Relaxed structures from a DFT study of these cases:
- Mo (Im-3m)
- pseudomorphic Mo on Ti(0001)

They can include metastable forms and reference structures, such as a clean host or a free molecule. Learned potentials proposed many of the starting structures, and made any amorphous part.

Whole layers (MoTi8, net moment 1.3 μB), relaxed in r2SCAN+rVV10 with the first 2 atoms held:
9
Lattice="2.928 0 0 1.464 2.5357 0 0 0 38.2" pbc="T T F"
Ti 0 0 2
Ti 2.928 1.691 4.313
Ti 1.464 2.535 6.681
Ti 2.928 1.689 8.98
Ti 1.464 2.533 11.307
Ti 2.928 1.687 13.596
Ti 1.464 2.532 15.951
Ti 2.928 1.687 18.252
Mo 1.464 2.532 20.515

Whole layers (MoTi8, net moment 1.3 μB), relaxed in r2SCAN+rVV10 with the first 2 atoms held:
9
Lattice="2.928 0 0 1.464 2.5357 0 0 0 38.2" pbc="T T F"
Ti 0 0 2
Ti 2.928 1.691 4.313
Ti 1.464 2.533 6.682
Ti 2.928 1.685 8.987
Ti 1.464 2.529 11.296
Ti 2.928 1.684 13.628
Ti 1.464 2.513 15.899
Ti 2.928 1.792 18.299
Mo 1.464 1.793 20.365

Whole layers (MoTi8, net moment 0.7 μB), relaxed in PBEsol with the first 2 atoms held:
9
Lattice="2.9011 0 0 1.4506 2.5124 0 0 0 37.8489" pbc="T T F"
Ti 0 0 1.982
Ti 2.901 1.675 4.273
Ti 1.451 2.511 6.597
Ti 2.901 1.672 8.889
Ti 1.451 2.509 11.18
Ti 2.901 1.674 13.487
Ti 1.451 2.485 15.745
Ti 2.901 1.835 18.125
Mo 1.451 1.83 20.177

Whole layers (MoTi8, net moment 0.6 μB), relaxed in rev-vdW-DF2 with the first 2 atoms held:
9
Lattice="2.9159 0 0 1.458 2.5253 0 0 0 38.0422" pbc="T T F"
Ti 0 0 1.992
Ti 2.916 1.683 4.295
Ti 1.458 2.524 6.633
Ti 2.916 1.681 8.938
Ti 1.458 2.523 11.242
Ti 2.916 1.683 13.561
Ti 1.458 2.499 15.832
Ti 2.916 1.831 18.224
Mo 1.458 1.827 20.292

Whole layers (MoTi8, net moment 1.1 μB), relaxed in RPBE with the first 2 atoms held:
9
Lattice="2.9669 0 0 1.4835 2.5694 0 0 0 38.7077" pbc="T T F"
Ti 0 0 2.027
Ti 2.967 1.713 4.37
Ti 1.483 2.567 6.752
Ti 2.967 1.708 9.095
Ti 1.483 2.563 11.438
Ti 2.967 1.706 13.805
Ti 1.483 2.544 16.108
Ti 2.967 1.835 18.558
Mo 1.483 1.834 20.631

Whole layers (Mo2Ti8, net moment 1.3 μB), relaxed in r2SCAN+rVV10 with the first 2 atoms held:
10
Lattice="2.928 0 0 1.464 2.5357 0 0 0 38.2" pbc="T T F"
Ti 0 0 2
Ti 2.928 1.691 4.313
Ti 1.464 2.532 6.682
Ti 2.928 1.684 8.988
Ti 1.464 2.529 11.3
Ti 2.928 1.684 13.619
Ti 2.928 0.001 15.929
Ti 2.928 1.684 18.263
Mo 1.464 1.694 20.477
Mo 2.928 1.695 22.462

Whole layers (Mo2Ti8, net moment 0.7 μB), relaxed in PBEsol with the first 2 atoms held:
10
Lattice="2.9011 0 0 1.4506 2.5124 0 0 0 37.8489" pbc="T T F"
Ti 0 0 1.982
Ti 2.901 1.675 4.273
Ti 1.45 2.511 6.596
Ti 2.901 1.673 8.889
Ti 1.45 2.51 11.182
Ti 2.9 1.671 13.481
Ti 2.9 0.005 15.767
Ti 2.9 1.67 18.095
Mo 1.45 1.672 20.284
Mo 2.9 1.669 22.284

Whole layers (Mo2Ti8, net moment 0.6 μB), relaxed in rev-vdW-DF2 with the first 2 atoms held:
10
Lattice="2.9159 0 0 1.458 2.5253 0 0 0 38.0422" pbc="T T F"
Ti 0 0 1.992
Ti 2.916 1.683 4.295
Ti 2.915 0 6.631
Ti 2.914 1.684 8.937
Ti 2.914 0.003 11.241
Ti 2.913 1.686 13.553
Ti 2.914 0.013 15.853
Ti 2.914 1.687 18.189
Mo 1.457 1.687 20.394
Mo 2.915 1.683 22.411

Whole layers (Mo2Ti8, net moment 1.1 μB), relaxed in RPBE with the first 2 atoms held:
10
Lattice="2.9669 0 0 1.4835 2.5694 0 0 0 38.7077" pbc="T T F"
Ti 0 0 2.027
Ti 2.967 1.713 4.37
Ti 2.967 0.003 6.751
Ti 2.967 1.719 9.093
Ti 2.967 0.01 11.44
Ti 2.967 1.724 13.792
Ti 2.967 0.022 16.136
Ti 2.967 1.727 18.507
Mo 1.483 1.731 20.759
Mo 2.967 1.728 22.751

Whole layers (Mo3Ti8, net moment 1.3 μB), relaxed in r2SCAN+rVV10 with the first 2 atoms held:
11
Lattice="2.928 0 0 1.464 2.5357 0 0 0 38.2" pbc="T T F"
Ti 0 0 2
Ti 2.928 1.691 4.313
Ti 1.464 2.526 6.683
Ti 2.928 1.675 8.989
Ti 1.464 2.518 11.303
Ti 2.928 1.67 13.622
Ti 1.464 2.513 15.926
Ti 2.928 1.681 18.274
Mo 1.464 1.691 20.446
Mo 2.928 1.69 22.64
Mo 1.464 1.693 24.663

Whole layers (Mo3Ti8, net moment 0.7 μB), relaxed in PBEsol with the first 2 atoms held:
11
Lattice="2.9011 0 0 1.4506 2.5124 0 0 0 37.8489" pbc="T T F"
Ti 0 0 1.982
Ti 2.901 1.675 4.273
Ti 1.45 2.511 6.595
Ti 2.901 1.674 8.886
Ti 2.9 0.001 11.178
Ti 2.9 1.674 13.475
Ti 1.45 2.51 15.76
Ti 2.9 1.705 18.091
Mo 1.45 1.708 20.251
Mo 2.9 1.695 22.436
Mo 1.45 1.696 24.475

Whole layers (Mo3Ti8, net moment 0.6 μB), relaxed in rev-vdW-DF2 with the first 2 atoms held:
11
Lattice="2.9159 0 0 1.458 2.5253 0 0 0 38.0422" pbc="T T F"
Ti 0 0 1.992
Ti 2.916 1.683 4.295
Ti 2.916 0.003 6.63
Ti 2.916 1.689 8.935
Ti 2.916 0.009 11.239
Ti 2.916 1.69 13.55
Ti 2.916 0.005 15.849
Ti 2.916 1.719 18.189
Mo 1.458 1.722 20.363
Mo 2.916 1.71 22.565
Mo 1.458 1.711 24.62

Whole layers (Mo3Ti8, net moment 1.1 μB), relaxed in RPBE with the first 2 atoms held:
11
Lattice="2.9669 0 0 1.4835 2.5694 0 0 0 38.7077" pbc="T T F"
Ti 0 0 2.027
Ti 2.967 1.713 4.37
Ti 2.967 0.001 6.751
Ti 2.967 1.714 9.095
Ti 2.967 0.002 11.442
Ti 2.967 1.714 13.795
Ti 1.483 2.568 16.131
Ti 2.967 1.736 18.523
Mo 1.483 1.745 20.714
Mo 2.967 1.742 22.937
Mo 1.483 1.745 24.963

Whole layers (MoTi8, net moment 2.4 μB), relaxed in r2SCAN+rVV10 with the first 2 atoms held:
9
Lattice="2.928 0 0 1.464 2.5357 0 0 0 38.2" pbc="T T F"
Ti 0 0 2
Ti 2.928 1.691 4.313
Ti 1.464 2.535 6.684
Ti 2.928 1.692 8.987
Ti 2.928 0.001 11.306
Ti 2.928 1.685 13.619
Ti 1.464 2.522 15.926
Mo 2.928 1.102 18.164
Ti 1.464 1.226 20.253

Whole layers (MoTi8, net moment 2.6 μB), relaxed in r2SCAN+rVV10 with the first 2 atoms held:
9
Lattice="2.928 0 0 1.464 2.5357 0 0 0 38.2" pbc="T T F"
Ti 0 0 2
Ti 2.928 1.691 4.313
Ti 1.464 2.533 6.681
Ti 2.928 1.688 8.988
Ti 1.464 2.533 11.296
Ti 2.928 1.692 13.621
Ti 2.928 0.003 15.923
Mo 2.928 1.128 18.116
Ti 2.928 2.246 20.214

Whole layers (MoTi8, net moment 2.7 μB), relaxed in r2SCAN+rVV10 with the first 2 atoms held:
9
Lattice="2.928 0 0 1.464 2.5357 0 0 0 38.2" pbc="T T F"
Ti 0 0 2
Ti 2.928 1.691 4.313
Ti 2.926 0 6.682
Ti 2.922 1.692 8.986
Ti 2.923 0.001 11.303
Ti 2.929 1.688 13.611
Ti 2.904 0.017 15.949
Mo 3.615 1.308 18.067
Ti 2.892 0.043 20.09

Whole layers (MoTi8, net moment 1.5 μB), relaxed in PBEsol with the first 2 atoms held:
9
Lattice="2.9011 0 0 1.4506 2.5124 0 0 0 37.8489" pbc="T T F"
Ti 0 0 1.982
Ti 2.901 1.675 4.273
Ti 1.452 2.512 6.596
Ti 2.9 1.676 8.888
Ti 1.454 2.511 11.186
Ti 2.918 1.665 13.471
Ti 2.868 0.021 15.799
Mo 3.581 1.294 17.907
Ti 2.871 0.039 19.917

Whole layers (MoTi8, net moment 1.4 μB), relaxed in rev-vdW-DF2 with the first 2 atoms held:
9
Lattice="2.9159 0 0 1.458 2.5253 0 0 0 38.0422" pbc="T T F"
Ti 0 0 1.992
Ti 2.916 1.683 4.295
Ti 1.459 2.525 6.63
Ti 2.914 1.685 8.936
Ti 1.46 2.524 11.245
Ti 2.929 1.675 13.545
Ti 2.884 0.019 15.879
Mo 3.6 1.298 18.006
Ti 2.886 0.037 20.034

Whole layers (MoTi8, net moment 2.3 μB), relaxed in RPBE with the first 2 atoms held:
9
Lattice="2.9669 0 0 1.4835 2.5694 0 0 0 38.7077" pbc="T T F"
Ti 0 0 2.027
Ti 2.967 1.713 4.37
Ti 1.486 2.568 6.752
Ti 2.969 1.712 9.094
Ti 1.488 2.567 11.446
Ti 2.979 1.706 13.785
Ti 2.942 0.016 16.17
Mo 3.662 1.319 18.314
Ti 2.934 0.034 20.355
